Relaxed structures: Fm-3m Ag(111) on P63/mmc Cd(0001)

1 cell of Ag(111) on 1 of Cd(0001), with [1-10] along [11-20]; the film is strained by +3.3% and +3.3% in the plane and −2.4% along its normal. The learned potential PET-MAD placed the film on the substrate, for up to three pairs of terminations. DFT then relaxed up to 6 Å on each side of the interface, with the rest of the substrate held and the rest of the film rigid, and the same atoms of each slab alone.

The interface (Ag5Cd5), relaxed in r2SCAN+rVV10:
10
Lattice="2.9809 0 0 -1.4905 2.5815 0 0 0 35.84" pbc="T T F"
Cd 1.486 0.86 6.758
Cd -0.003 1.722 9.57
Cd 1.49 0.861 12.292
Cd 0.024 1.725 14.977
Cd 1.503 0.885 17.618
Ag -0.002 1.758 20.004
Ag 1.489 0.899 22.277
Ag -0.004 0.043 24.56
Ag -0.003 1.761 26.849
Ag 1.487 0.902 29.141

The slab of P63/mmc Cd(0001) alone (Cd5), relaxed in r2SCAN+rVV10:
5
Lattice="2.9809 0 0 -1.4905 2.5815 0 0 0 25.6" pbc="T T F"
Cd 1.486 0.86 7.266
Cd -0.003 1.722 10.078
Cd 1.49 0.861 12.8
Cd -0.003 1.723 15.504
Cd 1.494 0.856 18.237

The strained slab of Fm-3m Ag(111) alone (Ag5), relaxed in r2SCAN+rVV10:
5
Lattice="2.9809 0 0 -1.4905 2.5815 0 0 0 22.4" pbc="T T F"
Ag 0.015 1.763 6.623
Ag 1.506 0.898 8.912
Ag 0.018 0.038 11.197
Ag 0.019 1.756 13.486
Ag 1.509 0.897 15.777
